Relaxed crystal structures

NaTi2O2N (P-3m1), relaxed in r2SCAN:
{"group": "P-3m1", "cell": {"a": 2.996, "c": 7.817}, "sites": [["Na", "1a", 0, 0, 0], ["O", "2d", "1/3", "2/3", 0.2024], ["Ti", "2d", "2/3", "1/3", 0.3507], ["N", "1b", 0, 0, 0.5]]}

KTi3ON3 (P4/nmm), relaxed in r2SCAN:
{"group": "P4/nmm", "origin": 2, "cell": {"a": 4.086, "c": 12.177}, "sites": [["K", "2c", 0.25, 0.25, 0.0887], ["Ti", "2c", 0.25, 0.25, 0.3363], ["Ti", "2c", 0.25, 0.25, 0.725], ["Ti", "2b", 0.75, 0.25, 0.5], ["N", "2c", 0.25, 0.25, 0.5001], ["N", "4f", 0.75, 0.25, 0.6829], ["O", "2c", 0.25, 0.25, 0.8705]]}

Cs3Ti8O8N4 (P-3m1), relaxed in r2SCAN:
{"group": "P-3m1", "cell": {"a": 6.037, "c": 9.518}, "sites": [["Cs", "1a", 0, 0, 0], ["Cs", "2d", "1/3", "2/3", 0.0271], ["O", "2d", "2/3", "1/3", 0.2648], ["O", "6i", 0.1661, 0.8339, 0.2599], ["Ti", "2d", "1/3", "2/3", 0.3799], ["Ti", "6i", 0.8337, 0.1663, 0.3733], ["N", "1b", 0, 0, 0.5], ["N", "3f", 0.5, 0, 0.5]]}

K3Ti8O8N4 (P-3m1), relaxed in r2SCAN:
{"group": "P-3m1", "cell": {"a": 5.982, "c": 8.907}, "sites": [["K", "1a", 0, 0, 0], ["K", "2d", "1/3", "2/3", 0.0236], ["O", "2d", "2/3", "1/3", 0.2498], ["O", "6i", 0.1663, 0.8337, 0.2405], ["Ti", "2d", "1/3", "2/3", 0.3705], ["Ti", "6i", 0.8341, 0.1659, 0.3644], ["N", "1b", 0, 0, 0.5], ["N", "3f", 0.5, 0, 0.5]]}

Rb3Ti8O8N4 (P-3m1), relaxed in r2SCAN:
{"group": "P-3m1", "cell": {"a": 5.998, "c": 9.19}, "sites": [["Rb", "1a", 0, 0, 0], ["Rb", "2d", "1/3", "2/3", 0.023], ["O", "2d", "2/3", "1/3", 0.2575], ["O", "6i", 0.1663, 0.8337, 0.2492], ["Ti", "2d", "1/3", "2/3", 0.3745], ["Ti", "6i", 0.8342, 0.1658, 0.3688], ["N", "1b", 0, 0, 0.5], ["N", "3f", 0.5, 0, 0.5]]}

Cs3Ti10O10N5 (C2/m), relaxed in r2SCAN:
{"group": "C2/m", "cell": {"a": 5.197, "b": 14.941, "c": 9.515, "beta": 94.43}, "sites": [["Cs", "2a", 0, 0, 0], ["Cs", "4g", 0, 0.3358, 0], ["O", "4i", 0.3042, 0, 0.2609], ["O", "8j", 0.2968, 0.2003, 0.2618], ["O", "8j", 0.3008, 0.4012, 0.2597], ["Ti", "4i", 0.6434, 0, 0.3698], ["Ti", "8j", 0.6518, 0.2011, 0.3749], ["Ti", "8j", 0.6443, 0.3991, 0.3721], ["N", "2c", 0, 0, 0.5], ["N", "4h", 0, 0.1997, 0.5], ["N", "4h", 0, 0.4005, 0.5]]}

Cs2Ti6O6N3 (P21/c), relaxed in r2SCAN:
{"group": "P2_1/c", "cell": {"a": 9.621, "b": 8.981, "c": 5.233, "beta": 101.53}, "sites": [["Cs", "4e", -0.0042, 0.127, 0.236], ["O", "4e", 0.2598, 0.0018, 0.0779], ["O", "4e", 0.2604, 0.3319, 0.0832], ["O", "4e", 0.2574, 0.6674, 0.0725], ["Ti", "4e", 0.3733, 0.0011, 0.7797], ["Ti", "4e", 0.3745, 0.3354, 0.791], ["Ti", "4e", 0.3707, 0.6627, 0.7883], ["N", "4e", 0.5015, 0.1666, 0.0019], ["N", "2d", 0.5, 0.5, 0]]}

Cs2Ti6O6N3 (P-3), relaxed in r2SCAN:
{"group": "P-3", "cell": {"a": 5.154, "c": 14.928}, "sites": [["Cs", "2d", "1/3", "2/3", 0.193], ["O", "6g", 0.3348, -0.0012, 0.3482], ["Ti", "6g", 0.6738, 0.0022, 0.4183], ["N", "1b", 0, 0, 0.5], ["N", "2d", "1/3", "2/3", 0.4999]]}

Rb2Ti6O6N3 (P-31m), relaxed in r2SCAN:
{"group": "P-31m", "cell": {"a": 5.207, "c": 8.958}, "sites": [["Rb", "2c", "1/3", "2/3", 0], ["O", "6k", 0.3352, 0, 0.2465], ["Ti", "6k", 0.6756, 0, 0.3661], ["N", "1b", 0, 0, 0.5], ["N", "2d", "1/3", "2/3", 0.5]]}

Rb3Ti8O8N4 (R32), relaxed in r2SCAN:
{"group": "R32", "cell": {"a": 6.002, "c": 27.436}, "sites": [["Rb", "9d", 0.3083, 0, 0], ["O", "6c", 0, 0, 0.0822], ["O", "18f", 0.5071, 0, 0.0838], ["Ti", "6c", 0, 0, 0.2106], ["Ti", "18f", 0.5009, 0.0009, 0.2099], ["N", "3b", 0, 0, 0.5], ["N", "9e", 0.4997, 0, 0.5]]}

Rb3Ti8O8N4 (P21/m), relaxed in r2SCAN:
{"group": "P2_1/m", "cell": {"a": 9.213, "b": 11.964, "c": 5.222, "beta": 101.75}, "sites": [["Rb", "2e", 0.002, 0.25, 0.295], ["Rb", "4f", -0.002, 0.5907, 0.2201], ["O", "4f", 0.2487, -0.0024, 0.0757], ["O", "2e", 0.2406, 0.25, 0.0647], ["O", "2e", 0.2482, 0.75, 0.0827], ["O", "4f", 0.2444, 0.1233, 0.5687], ["O", "4f", 0.2493, 0.6267, 0.5809], ["Ti", "4f", 0.3677, -0.0015, 0.7849], ["Ti", "2e", 0.3642, 0.25, 0.7826], ["Ti", "2e", 0.372, 0.75, 0.7918], ["Ti", "4f", 0.3651, 0.1243, 0.2829], ["Ti", "4f", 0.3711, 0.6263, 0.2895], ["N", "4f", 0.4973, 0.1249, -0.0034], ["N", "2d", 0.5, 0, 0.5], ["N", "2e", 0.4961, 0.25, 0.4949]]}
